Relaxed structures from a DFT study of interstitial Ni at the C core of the basal 30° Shockley partial in SiC (P63mc)

They can include metastable forms and reference structures, such as a clean host or a free molecule. Learned potentials proposed many of the starting structures, and made any amorphous part.

The defect in the dipole's cell (C448NiSi448), relaxed in r2SCAN:
897
Lattice="19.1785 -20.1684 -0.681 18.2296 20.1684 0.7312 0 0 12.3107" pbc="T T T"
Si 20.818 -2.199 0.131
C 15.4 -0.328 0.076
C 17.27 -17.957 0.193
Si 20.836 -17.333 0.197
C 20.897 -5.353 0.24
Si 19.105 -4.728 0.227
C 19.053 -2.833 0.155
C 24.432 -2.8 0.183
Si 15.493 -2.218 0.186
Si 26.209 -2.137 0.196
C 15.553 -15.435 0.286
C 20.888 -15.442 0.25
Si 19.114 -14.809 0.26
C 19.141 -12.913 0.291
C 24.5 -12.924 0.315
Si 15.585 -12.288 0.325
Si 20.925 -12.289 0.292
C 15.592 -10.403 0.325
C 20.932 -10.397 0.302
Si 17.369 -9.772 0.301
Si 22.714 -9.761 0.323
C 17.361 -7.879 0.283
C 22.706 -7.86 0.317
Si 15.582 -7.26 0.297
Si 20.918 -7.243 0.283
C 15.561 -5.375 0.269
Si 13.781 -4.754 0.307
Si 24.473 -4.696 0.277
C 13.744 -2.861 0.267
Si 10.231 -2.297 0.312
C 13.806 -12.904 0.364
C 10.257 -10.392 0.427
C 26.288 -10.402 0.384
Si 12.036 -9.775 0.375
C 12.032 -7.892 0.355
Si 10.252 -7.287 0.417
Si 26.285 -7.211 0.392
C 10.246 -5.414 0.419
C 26.281 -5.299 0.358
Si 28.071 -9.767 0.451
C 28.066 -7.855 0.477
Si 8.475 -4.792 0.493
Si 29.895 -4.698 0.544
C 8.477 -2.919 0.533
Si 8.693 0.275 0.543
C 31.673 -5.35 0.597
C 29.94 -2.801 0.604
C 3.221 -2.845 0.669
Si 5.002 -2.224 0.657
Si 31.754 -2.192 0.691
C 5.087 -0.328 0.759
C 31.881 -0.297 0.837
Si 3.332 0.312 0.783
Si 35.422 0.321 0.839
Si 30.143 0.344 0.91
C 3.428 2.202 0.876
Si 7.048 2.795 0.936
C 8.84 2.135 0.979
C 30.203 2.242 1.025
Si 33.74 2.845 0.962
C 7.088 4.691 0.997
Si 5.302 5.341 0.966
Si 7.111 7.862 1.041
Si 28.481 2.971 1.142
Si 10.698 5.298 1.124
Si 32.018 5.374 1.069
C 10.69 7.213 1.125
C 28.491 4.826 1.163
Si 26.71 5.419 1.24
C 26.709 7.296 1.232
Si 12.473 7.854 1.206
Si 28.488 7.903 1.172
C 12.465 9.755 1.216
Si 24.926 10.396 1.228
C 24.927 12.276 1.224
Si 12.472 12.923 1.249
C 24.999 2.252 1.315
C 12.498 4.686 1.258
C 23.183 4.752 1.321
Si 16.078 5.35 1.326
Si 21.405 5.372 1.342
C 16.053 7.247 1.283
C 21.384 7.264 1.309
Si 17.828 7.876 1.304
Si 23.154 7.895 1.284
C 17.818 9.765 1.293
C 23.149 9.774 1.266
Si 14.249 10.39 1.262
Si 19.596 10.398 1.293
C 14.253 12.291 1.283
C 19.603 12.292 1.301
Si 17.827 12.915 1.31
Si 23.157 12.906 1.271
C 17.852 14.805 1.341
C 23.172 14.788 1.303
Si 16.081 15.438 1.34
Si 21.41 15.43 1.339
Si 25.074 0.352 1.436
C 14.343 2.193 1.418
C 19.707 2.216 1.426
Si 12.526 2.789 1.351
Si 17.919 2.837 1.424
Si 23.224 2.864 1.37
C 17.866 4.726 1.357
C 16.133 17.334 1.402
Si 17.923 17.964 1.42
C 23.343 -0.298 1.524
Si 19.808 0.321 1.532
C 18.004 19.859 1.499
C 18.06 -0.321 1.57
Si 14.458 0.304 1.586
C 19.932 -17.959 1.722
Si 18.167 -17.329 1.74
C 16.394 -2.845 1.727
C 21.731 -2.822 1.692
Si 18.151 -2.21 1.682
Si 23.502 -2.182 1.687
C 12.667 -0.351 1.664
C 18.216 -15.439 1.794
Si 16.447 -14.805 1.824
Si 21.792 -14.815 1.798
C 21.818 -12.915 1.829
Si 18.252 -12.29 1.834
C 18.26 -10.401 1.839
Si 20.038 -9.767 1.838
C 14.692 -7.879 1.845
C 20.03 -7.871 1.823
Si 18.247 -7.252 1.815
C 18.225 -5.364 1.778
C 23.582 -5.334 1.818
Si 16.441 -4.738 1.789
Si 21.782 -4.718 1.773
C 27.207 -2.721 1.815
Si 12.834 -2.232 1.798
C 16.471 -12.913 1.854
Si 12.924 -12.276 1.913
Si 23.605 -12.291 1.851
C 12.927 -10.398 1.906
C 23.609 -10.395 1.869
Si 14.701 -9.771 1.866
Si 25.393 -9.759 1.914
C 25.388 -7.847 1.92
Si 12.91 -7.264 1.881
Si 23.597 -7.23 1.86
C 12.888 -5.374 1.864
Si 11.103 -4.756 1.941
Si 27.191 -4.654 1.903
C 11.066 -2.814 1.949
Si 9.364 -9.776 1.975
C 9.361 -7.9 1.962
Si 7.587 -7.281 2.023
Si 28.966 -7.223 2.034
C 7.595 -5.407 2.047
C 28.976 -5.317 2.051
Si 5.835 -4.756 2.109
Si 7.666 -2.277 2.128
Si 29.052 -2.159 2.144
Si 32.581 -4.722 2.16
C 5.873 -2.864 2.17
C 32.633 -2.825 2.228
Si 2.349 -2.209 2.219
Ni 9.912 -0.653 2.151
C 7.837 -0.381 2.229
Si 34.432 -2.201 2.268
C 2.423 -0.314 2.297
Si 0.669 0.319 2.319
Si 6.042 0.293 2.287
Si 27.636 0.549 2.347
C 34.521 -0.306 2.367
Si 32.763 0.329 2.403
C 6.13 2.179 2.448
Si 4.345 2.821 2.432
C 29.275 -0.293 2.455
C 32.846 2.219 2.496
C 4.394 4.714 2.489
Si 9.778 2.723 2.619
Si 31.093 2.861 2.566
C 9.789 4.646 2.627
C 31.126 4.75 2.614
Si 8 5.312 2.561
C 8.007 7.224 2.586
C 27.621 2.368 2.705
Si 29.371 5.418 2.694
C 29.377 7.295 2.703
Si 9.792 7.851 2.654
C 9.787 9.757 2.68
Si 11.569 10.393 2.746
Si 25.853 2.917 2.824
C 25.828 4.79 2.797
Si 13.395 5.331 2.799
Si 24.055 5.396 2.844
C 13.376 7.233 2.76
C 18.721 7.255 2.849
C 24.043 7.28 2.821
Si 15.155 7.867 2.81
Si 20.494 7.883 2.846
Si 25.818 7.901 2.777
C 15.144 9.76 2.807
C 20.486 9.769 2.83
C 25.815 9.775 2.759
Si 16.925 10.394 2.829
Si 22.262 10.401 2.81
C 11.569 12.301 2.773
C 16.932 12.291 2.843
C 22.267 12.289 2.813
Si 15.153 12.915 2.831
Si 20.495 12.914 2.841
C 11.611 2.149 2.898
C 22.357 2.229 2.929
Si 15.24 2.825 2.947
C 15.191 4.715 2.866
C 20.528 4.735 2.892
Si 18.746 5.361 2.888
C 15.178 14.808 2.863
C 20.516 14.801 2.873
Si 18.749 15.436 2.89
C 18.796 17.33 2.948
C 26.055 -0.247 2.989
Si 22.447 0.335 3.044
C 17.038 2.206 2.972
Si 20.578 2.847 2.95
C 15.401 -0.333 3.122
C 20.701 -0.312 3.089
Si 17.149 0.311 3.083
C 19.051 -2.834 3.235
Si 20.815 -2.199 3.21
C 17.27 -17.957 3.27
Si 20.837 -17.333 3.273
C 20.888 -15.442 3.328
Si 19.113 -14.809 3.338
C 15.561 -5.375 3.343
C 20.896 -5.353 3.319
Si 19.104 -4.729 3.305
C 13.741 -2.866 3.328
C 24.449 -2.787 3.26
Si 15.491 -2.222 3.253
Si 26.237 -2.118 3.279
Si 11.772 0.268 3.284
C 15.553 -15.434 3.362
C 13.807 -12.904 3.441
C 19.141 -12.913 3.368
C 24.498 -12.921 3.392
Si 15.585 -12.288 3.4
Si 20.925 -12.289 3.369
C 15.592 -10.403 3.399
C 20.932 -10.398 3.38
Si 17.369 -9.772 3.378
Si 22.713 -9.762 3.401
C 12.032 -7.893 3.432
C 17.361 -7.879 3.359
C 22.705 -7.862 3.395
Si 15.582 -7.261 3.374
Si 20.918 -7.244 3.361
C 26.283 -5.299 3.434
Si 13.781 -4.757 3.381
Si 24.479 -4.689 3.354
C 10.256 -10.391 3.505
C 26.288 -10.402 3.462
Si 12.036 -9.775 3.451
Si 28.071 -9.767 3.529
Si 10.252 -7.289 3.486
Si 26.285 -7.21 3.468
C 10.244 -5.416 3.494
C 28.067 -7.854 3.554
Si 8.465 -4.808 3.594
Si 29.894 -4.7 3.626
Si 10.198 -2.348 3.648
C 31.672 -5.35 3.676
C 8.45 -2.946 3.671
C 3.22 -2.844 3.742
C 29.936 -2.803 3.694
Si 5.001 -2.223 3.725
Si 31.749 -2.187 3.775
C 5.091 -0.326 3.798
Si 3.333 0.312 3.838
C 31.861 -0.293 3.934
Si 8.572 0.291 3.916
Si 35.423 0.321 3.917
Si 30.103 0.352 4.006
C 3.429 2.202 3.951
Si 7.031 2.813 4.029
Si 33.74 2.846 4.039
Si 5.298 5.347 4.045
C 8.807 2.156 4.099
C 30.206 2.24 4.109
C 7.079 4.702 4.078
Si 32.019 5.374 4.146
Si 7.111 7.862 4.119
Si 28.475 2.927 4.228
C 28.487 4.802 4.244
Si 10.699 5.299 4.198
C 10.69 7.214 4.201
C 10.182 -0.504 4.267
C 12.504 4.694 4.331
Si 26.713 5.414 4.318
C 26.71 7.293 4.309
Si 12.473 7.854 4.283
Si 28.487 7.905 4.25
C 12.465 9.755 4.294
C 23.149 9.774 4.344
Si 14.249 10.39 4.339
Si 24.926 10.397 4.305
C 24.928 12.278 4.301
Si 12.472 12.923 4.326
Si 23.157 12.906 4.348
C 24.999 2.261 4.389
Si 12.539 2.803 4.425
Si 23.225 2.865 4.445
C 17.865 4.725 4.435
C 23.182 4.753 4.398
Si 16.077 5.349 4.404
Si 21.405 5.372 4.418
C 16.052 7.246 4.361
C 21.384 7.264 4.386
Si 17.828 7.876 4.382
Si 23.154 7.895 4.361
C 17.818 9.765 4.37
Si 19.596 10.398 4.371
C 14.253 12.291 4.36
C 19.603 12.292 4.379
Si 17.827 12.915 4.387
C 17.853 14.804 4.419
C 23.172 14.789 4.378
Si 16.081 15.438 4.418
Si 21.409 15.43 4.415
Si 25.114 0.369 4.496
C 14.357 2.192 4.491
C 19.705 2.215 4.504
Si 17.917 2.835 4.502
C 16.133 17.333 4.479
Si 17.923 17.964 4.497
C 18.043 -0.32 4.649
C 23.364 -0.289 4.585
Si 19.798 0.32 4.61
C 18.004 19.859 4.576
C 12.836 -0.369 4.737
Si 14.531 0.297 4.653
C 19.934 -17.96 4.799
Si 18.167 -17.33 4.818
Si 21.784 -4.716 4.85
C 16.384 -2.843 4.805
C 21.735 -2.82 4.767
Si 18.144 -2.209 4.759
Si 23.507 -2.174 4.759
C 18.216 -15.44 4.872
Si 16.446 -14.805 4.902
Si 21.788 -14.81 4.877
C 16.47 -12.912 4.932
C 21.817 -12.912 4.907
Si 18.251 -12.289 4.912
Si 23.605 -12.292 4.93
C 18.259 -10.401 4.917
C 23.609 -10.395 4.947
Si 14.707 -9.778 4.943
Si 20.038 -9.767 4.915
C 14.705 -7.894 4.923
C 20.029 -7.871 4.901
Si 18.246 -7.252 4.892
Si 23.598 -7.23 4.936
C 12.927 -5.421 4.942
C 18.222 -5.364 4.855
C 23.583 -5.334 4.892
Si 16.436 -4.737 4.867
C 27.198 -2.731 4.896
Si 12.872 -2.26 4.877
Si 12.924 -12.275 4.99
C 12.928 -10.397 4.983
Si 25.394 -9.758 4.992
C 9.364 -7.894 5.04
C 25.388 -7.846 4.997
Si 12.93 -7.288 4.959
Si 11.153 -4.845 5.023
Si 27.189 -4.657 4.981
C 11.17 -3.015 5.041
Si 9.365 -9.774 5.053
Si 7.585 -7.287 5.106
Si 28.965 -7.225 5.112
C 7.584 -5.418 5.135
C 28.973 -5.321 5.13
Si 5.825 -4.76 5.189
Si 32.583 -4.723 5.237
Si 7.593 -2.256 5.216
Si 29.023 -2.148 5.223
C 5.836 -2.872 5.253
C 32.637 -2.828 5.304
Si 2.353 -2.209 5.297
Si 34.434 -2.201 5.344
C 7.599 -0.36 5.34
C 2.438 -0.313 5.372
C 34.528 -0.306 5.442
Si 0.675 0.318 5.395
Si 5.918 0.305 5.386
C 29.163 -0.263 5.516
Si 32.775 0.331 5.472
C 6.098 2.192 5.53
Si 4.331 2.834 5.514
C 32.849 2.221 5.573
Si 31.097 2.863 5.64
C 4.387 4.723 5.568
Si 8.002 5.314 5.639
Si 9.8 2.746 5.695
C 9.797 4.657 5.706
C 31.127 4.751 5.691
C 8.008 7.225 5.664
Si 9.793 7.851 5.731
C 27.592 2.372 5.778
Si 29.372 5.42 5.763
C 13.375 7.232 5.839
C 29.378 7.296 5.777
C 9.787 9.757 5.757
C 25.816 9.777 5.837
Si 11.569 10.394 5.823
Si 25.838 2.928 5.899
C 15.191 4.714 5.946
C 25.822 4.797 5.877
Si 13.395 5.33 5.88
Si 24.051 5.399 5.922
C 18.722 7.255 5.927
C 24.042 7.283 5.898
Si 15.154 7.866 5.888
Si 20.494 7.883 5.923
Si 25.818 7.902 5.854
C 15.144 9.76 5.884
C 20.486 9.769 5.908
Si 16.925 10.394 5.907
Si 22.262 10.401 5.888
C 11.569 12.301 5.85
C 16.932 12.291 5.921
C 22.267 12.289 5.891
Si 15.153 12.915 5.909
Si 20.495 12.914 5.918
C 15.179 14.807 5.941
C 10.245 -0.519 5.965
C 25.948 -0.285 6.045
C 11.638 2.156 5.954
C 22.361 2.229 6.005
Si 15.238 2.823 6.027
Si 20.58 2.847 6.027
C 20.529 4.735 5.969
Si 18.747 5.36 5.965
C 20.517 14.802 5.95
Si 18.75 15.436 5.968
C 18.797 17.331 6.026
Si 22.459 0.335 6.111
Si 27.591 0.553 6.141
C 17.037 2.206 6.053
C 15.398 -0.33 6.231
C 20.709 -0.312 6.162
Si 11.873 0.266 6.202
Si 17.147 0.311 6.179
C 17.27 -17.957 6.348
C 19.053 -2.834 6.309
C 24.432 -2.8 6.339
Si 15.494 -2.219 6.342
Si 20.818 -2.199 6.285
Si 20.833 -17.331 6.353
C 15.552 -15.435 6.441
C 20.886 -15.441 6.406
Si 19.113 -14.808 6.416
C 19.14 -12.913 6.446
Si 20.925 -12.289 6.447
C 17.362 -7.879 6.438
Si 20.918 -7.244 6.438
C 15.563 -5.376 6.424
C 20.897 -5.353 6.395
Si 19.105 -4.729 6.381
Si 24.473 -4.696 6.432
C 13.745 -2.865 6.424
Si 26.209 -2.137 6.351
C 13.806 -12.904 6.519
C 24.501 -12.925 6.47
Si 15.585 -12.289 6.48
C 15.593 -10.404 6.479
C 20.932 -10.397 6.458
C 26.288 -10.402 6.54
Si 12.037 -9.776 6.53
Si 17.369 -9.772 6.457
Si 22.713 -9.761 6.479
C 12.033 -7.895 6.511
C 22.706 -7.86 6.472
Si 15.583 -7.262 6.452
Si 26.285 -7.211 6.547
C 26.281 -5.299 6.513
Si 13.783 -4.758 6.463
Si 10.251 -2.327 6.517
C 10.257 -10.393 6.583
Si 28.071 -9.767 6.606
C 28.066 -7.854 6.632
Si 10.251 -7.291 6.574
C 10.247 -5.421 6.579
Si 8.477 -4.792 6.656
Si 29.895 -4.698 6.699
C 8.485 -2.912 6.702
C 31.673 -5.35 6.753
C 3.215 -2.846 6.826
C 29.94 -2.801 6.759
Si 4.991 -2.222 6.813
Si 31.754 -2.192 6.846
Si 8.662 0.247 6.784
C 5.06 -0.327 6.915
Si 3.317 0.313 6.939
C 31.881 -0.297 6.993
Si 35.421 0.321 6.994
C 3.422 2.204 7.032
Si 30.143 0.344 7.066
Si 7.048 2.79 7.098
Si 33.74 2.845 7.117
Si 5.302 5.34 7.122
C 8.846 2.117 7.152
C 30.203 2.242 7.181
C 7.089 4.687 7.154
Si 32.018 5.374 7.225
Si 7.111 7.862 7.197
Si 28.481 2.971 7.297
C 28.491 4.826 7.318
Si 10.7 5.3 7.279
C 10.691 7.215 7.28
Si 28.488 7.903 7.328
C 12.5 4.687 7.412
Si 26.71 5.419 7.395
C 16.053 7.247 7.438
C 26.709 7.296 7.387
Si 12.473 7.855 7.361
Si 23.153 7.894 7.44
C 12.465 9.755 7.371
C 17.818 9.765 7.448
C 23.148 9.773 7.422
Si 14.249 10.391 7.417
Si 19.596 10.398 7.448
Si 24.925 10.395 7.385
C 14.253 12.292 7.438
C 24.926 12.274 7.382
Si 12.472 12.924 7.404
Si 23.157 12.905 7.428
C 24.999 2.252 7.47
Si 12.528 2.79 7.505
Si 23.224 2.864 7.526
C 17.867 4.726 7.512
C 23.183 4.752 7.476
Si 16.079 5.35 7.481
Si 21.405 5.371 7.497
C 21.384 7.263 7.464
Si 17.828 7.876 7.459
C 19.603 12.292 7.456
Si 17.827 12.915 7.465
C 17.852 14.805 7.496
C 23.17 14.788 7.46
Si 16.081 15.438 7.495
Si 21.407 15.429 7.496
Si 25.074 0.352 7.591
C 14.345 2.191 7.573
C 19.708 2.216 7.581
Si 17.92 2.837 7.579
C 16.132 17.334 7.557
Si 17.921 17.964 7.575
C 18.062 -0.321 7.723
C 23.343 -0.298 7.679
Si 14.464 0.298 7.746
Si 19.809 0.321 7.686
C 18.003 19.859 7.653
C 21.731 -2.822 7.847
Si 18.152 -2.21 7.836
Si 23.502 -2.182 7.842
C 12.684 -0.353 7.834
C 19.93 -17.959 7.878
Si 18.166 -17.328 7.896
C 18.215 -15.439 7.949
C 18.226 -5.365 7.933
Si 16.442 -4.739 7.944
Si 21.782 -4.718 7.929
C 16.396 -2.846 7.881
Si 16.446 -14.805 7.979
Si 21.792 -14.814 7.954
C 16.471 -12.913 8.01
C 21.818 -12.915 7.984
Si 18.251 -12.29 7.99
Si 23.606 -12.293 8.007
C 18.26 -10.402 7.994
C 23.609 -10.395 8.024
Si 14.703 -9.773 8.021
Si 20.038 -9.767 7.993
C 14.696 -7.883 8.001
C 20.031 -7.871 7.979
Si 12.915 -7.27 8.037
Si 18.248 -7.253 7.97
Si 23.597 -7.23 8.016
C 12.897 -5.384 8.02
C 23.582 -5.334 7.973
C 27.207 -2.721 7.971
Si 12.836 -2.237 7.956
Si 12.924 -12.276 8.069
C 12.928 -10.399 8.061
Si 9.364 -9.778 8.131
Si 25.393 -9.759 8.069
C 9.361 -7.902 8.118
C 25.387 -7.847 8.075
Si 11.118 -4.768 8.099
Si 27.191 -4.654 8.059
C 11.079 -2.85 8.108
Si 7.587 -7.281 8.18
Si 28.966 -7.223 8.189
C 7.595 -5.405 8.204
C 28.976 -5.317 8.207
Si 5.835 -4.753 8.264
Si 32.581 -4.722 8.316
C 5.871 -2.859 8.324
Si 7.659 -2.262 8.28
Si 29.052 -2.159 8.299
C 32.632 -2.825 8.384
Si 2.344 -2.209 8.376
Si 34.432 -2.201 8.423
C 7.806 -0.37 8.362
Si 6.015 0.287 8.44
C 2.416 -0.314 8.455
C 34.522 -0.306 8.523
Si 0.665 0.319 8.475
Si 27.636 0.549 8.502
C 29.275 -0.293 8.61
Si 32.763 0.329 8.558
C 6.122 2.175 8.604
Si 4.342 2.821 8.588
C 4.394 4.714 8.645
C 32.846 2.219 8.652
Si 31.093 2.861 8.722
Si 8.002 5.311 8.716
C 8.008 7.223 8.741
Si 9.785 2.729 8.776
C 9.793 4.648 8.782
C 31.126 4.75 8.77
Si 29.371 5.417 8.849
Si 9.793 7.852 8.809
C 9.787 9.757 8.835
C 27.621 2.368 8.86
C 13.376 7.233 8.915
C 29.377 7.294 8.859
Si 25.818 7.901 8.933
C 25.815 9.774 8.915
Si 11.569 10.394 8.901
C 11.569 12.301 8.928
C 11.614 2.14 9.044
Si 25.852 2.917 8.979
C 15.193 4.715 9.02
C 20.528 4.735 9.047
C 25.828 4.79 8.953
Si 13.397 5.332 8.953
Si 18.746 5.361 9.044
Si 24.055 5.395 8.999
C 18.721 7.255 9.005
C 24.043 7.28 8.976
Si 15.155 7.867 8.965
Si 20.493 7.883 9.001
C 15.144 9.76 8.962
C 20.485 9.769 8.986
Si 16.926 10.394 8.985
Si 22.261 10.4 8.966
C 16.932 12.291 8.999
C 22.266 12.288 8.969
Si 15.153 12.916 8.987
Si 20.494 12.913 8.996
C 15.178 14.808 9.019
C 20.515 14.8 9.028
Si 18.748 15.435 9.045
C 26.055 -0.247 9.144
C 17.042 2.207 9.127
C 22.358 2.229 9.084
Si 15.243 2.826 9.101
Si 20.578 2.847 9.106
C 18.793 17.329 9.104
C 20.701 -0.311 9.245
Si 17.157 0.311 9.238
Si 22.447 0.335 9.199
C 15.415 -0.334 9.277
C 17.27 -17.957 9.426
Si 20.835 -17.332 9.428
C 19.052 -2.834 9.39
C 24.449 -2.787 9.415
Si 15.496 -2.222 9.408
Si 20.816 -2.199 9.365
Si 26.237 -2.118 9.435
Si 11.806 0.256 9.416
C 15.553 -15.434 9.518
C 20.887 -15.442 9.483
Si 19.113 -14.809 9.493
C 19.141 -12.913 9.524
C 24.5 -12.923 9.548
Si 20.925 -12.289 9.524
C 20.932 -10.398 9.535
Si 17.369 -9.772 9.534
C 17.362 -7.88 9.514
Si 15.583 -7.262 9.529
Si 20.918 -7.244 9.516
C 15.564 -5.377 9.498
C 20.896 -5.353 9.475
Si 13.785 -4.759 9.536
Si 19.105 -4.729 9.461
Si 24.479 -4.689 9.509
C 13.749 -2.868 9.481
C 13.807 -12.904 9.597
Si 15.585 -12.288 9.556
C 15.593 -10.404 9.555
C 26.288 -10.402 9.617
Si 12.037 -9.776 9.607
Si 22.713 -9.762 9.557
C 12.033 -7.894 9.588
C 22.705 -7.862 9.55
Si 10.252 -7.29 9.641
Si 26.285 -7.21 9.624
C 10.247 -5.421 9.647
C 26.283 -5.299 9.589
C 10.256 -10.391 9.661
Si 28.071 -9.767 9.684
C 28.067 -7.854 9.71
Si 8.476 -4.795 9.741
Si 10.236 -2.323 9.736
C 31.672 -5.35 9.831
Si 29.894 -4.7 9.782
C 8.477 -2.921 9.803
C 29.936 -2.803 9.849
C 3.217 -2.845 9.896
Si 4.996 -2.223 9.88
Si 31.749 -2.187 9.931
C 5.079 -0.327 9.956
Si 3.327 0.312 9.995
Si 8.6 0.258 9.983
C 31.861 -0.293 10.089
Si 35.423 0.321 10.073
C 3.426 2.202 10.106
C 10.237 -0.506 10.236
Si 30.103 0.352 10.161
C 8.816 2.136 10.24
Si 7.038 2.802 10.18
Si 33.74 2.846 10.194
C 7.083 4.695 10.232
Si 5.3 5.344 10.2
C 30.206 2.24 10.265
Si 32.019 5.374 10.302
Si 7.111 7.862 10.274
Si 28.475 2.927 10.384
C 28.487 4.802 10.4
Si 10.702 5.301 10.352
C 10.691 7.215 10.355
Si 12.474 7.854 10.438
Si 28.487 7.905 10.406
C 12.465 9.755 10.449
C 24.999 2.261 10.544
C 12.505 4.691 10.483
Si 26.713 5.413 10.474
C 16.052 7.246 10.516
C 21.384 7.264 10.542
C 26.71 7.293 10.465
Si 17.828 7.876 10.537
Si 23.154 7.895 10.517
C 17.818 9.765 10.526
C 23.149 9.774 10.499
Si 14.249 10.391 10.495
Si 19.596 10.398 10.526
Si 24.926 10.396 10.46
C 14.253 12.292 10.516
C 19.603 12.291 10.535
C 24.927 12.277 10.456
Si 12.472 12.924 10.482
Si 17.827 12.915 10.543
Si 23.157 12.906 10.502
C 23.172 14.789 10.532
C 14.362 2.194 10.644
Si 12.542 2.799 10.575
Si 23.225 2.865 10.601
C 17.865 4.725 10.59
C 23.182 4.753 10.554
Si 16.077 5.349 10.559
Si 21.405 5.372 10.574
C 17.852 14.804 10.575
Si 16.081 15.438 10.573
Si 21.408 15.43 10.57
C 16.133 17.333 10.635
C 23.364 -0.289 10.74
Si 25.114 0.369 10.652
C 19.706 2.215 10.66
Si 17.918 2.836 10.658
Si 17.922 17.964 10.653
C 18.003 19.859 10.734
C 18.046 -0.32 10.806
Si 14.546 0.3 10.803
Si 19.8 0.32 10.766
C 21.735 -2.82 10.923
Si 18.146 -2.209 10.915
Si 23.506 -2.174 10.915
C 12.86 -0.363 10.876
C 19.934 -17.96 10.955
Si 18.168 -17.33 10.973
C 18.216 -15.44 11.027
Si 21.789 -14.811 11.032
Si 18.246 -7.252 11.048
C 18.222 -5.364 11.011
C 23.583 -5.334 11.048
Si 16.437 -4.737 11.023
Si 21.784 -4.716 11.005
C 16.386 -2.842 10.961
Si 12.876 -2.257 11.026
Si 16.446 -14.806 11.058
C 16.47 -12.912 11.088
C 21.817 -12.913 11.062
Si 12.924 -12.275 11.146
Si 18.251 -12.29 11.068
Si 23.606 -12.292 11.085
C 12.929 -10.397 11.139
C 18.259 -10.401 11.072
C 23.61 -10.395 11.102
Si 14.707 -9.777 11.099
Si 20.038 -9.768 11.071
Si 25.394 -9.758 11.147
C 14.705 -7.894 11.078
C 20.029 -7.871 11.057
Si 12.93 -7.286 11.114
Si 23.598 -7.229 11.092
C 12.927 -5.419 11.097
Si 27.189 -4.657 11.137
C 27.198 -2.731 11.052
Si 9.365 -9.773 11.209
C 9.364 -7.894 11.196
C 25.388 -7.846 11.153
Si 11.153 -4.836 11.171
C 11.169 -3.006 11.168
Si 7.586 -7.283 11.256
Si 28.965 -7.225 11.267
C 7.587 -5.412 11.28
C 28.973 -5.321 11.285
Si 5.827 -4.759 11.341
Si 32.583 -4.723 11.393
C 5.841 -2.872 11.401
Si 7.601 -2.258 11.355
Si 29.023 -2.148 11.378
C 7.621 -0.365 11.444
C 32.637 -2.828 11.459
Si 2.355 -2.209 11.453
Si 34.434 -2.201 11.5
C 2.441 -0.313 11.532
Si 5.934 0.301 11.528
C 34.528 -0.306 11.598
Si 0.677 0.317 11.553
Si 32.775 0.331 11.627
C 29.163 -0.263 11.671
C 6.102 2.188 11.682
C 32.849 2.221 11.729
Si 4.334 2.832 11.667
C 4.388 4.721 11.722
Si 9.802 2.748 11.837
Si 31.097 2.863 11.796
C 31.127 4.751 11.847
Si 8.003 5.313 11.793
C 8.008 7.224 11.818
C 27.592 2.372 11.933
C 9.799 4.659 11.856
Si 29.372 5.42 11.918
C 29.378 7.296 11.933
Si 9.793 7.851 11.886
C 9.787 9.757 11.913
C 10.264 -0.499 11.961
C 25.822 4.797 12.032
Si 13.394 5.328 12.035
C 13.374 7.231 11.994
Si 15.154 7.866 12.043
Si 25.818 7.902 12.009
C 15.144 9.759 12.04
C 25.816 9.777 11.992
Si 11.57 10.393 11.979
Si 22.262 10.401 12.043
C 11.569 12.301 12.006
C 22.267 12.29 12.046
C 11.643 2.161 12.105
Si 25.838 2.928 12.054
C 15.19 4.714 12.102
C 20.529 4.735 12.125
Si 18.747 5.361 12.121
Si 24.051 5.399 12.077
C 18.722 7.255 12.082
C 24.042 7.283 12.054
Si 20.494 7.883 12.079
C 20.486 9.769 12.063
Si 16.925 10.394 12.062
C 16.932 12.291 12.077
Si 15.153 12.915 12.065
Si 20.495 12.914 12.074
C 15.179 14.807 12.096
C 20.517 14.802 12.106
Si 18.75 15.436 12.123
C 25.948 -0.285 12.2
C 17.038 2.207 12.209
C 22.361 2.229 12.161
Si 15.238 2.825 12.181
Si 20.58 2.847 12.183
C 18.798 17.331 12.182
C 20.709 -0.311 12.318
Si 11.88 0.272 12.319
Si 17.149 0.312 12.335
Si 22.459 0.335 12.267
Si 27.59 0.553 12.296
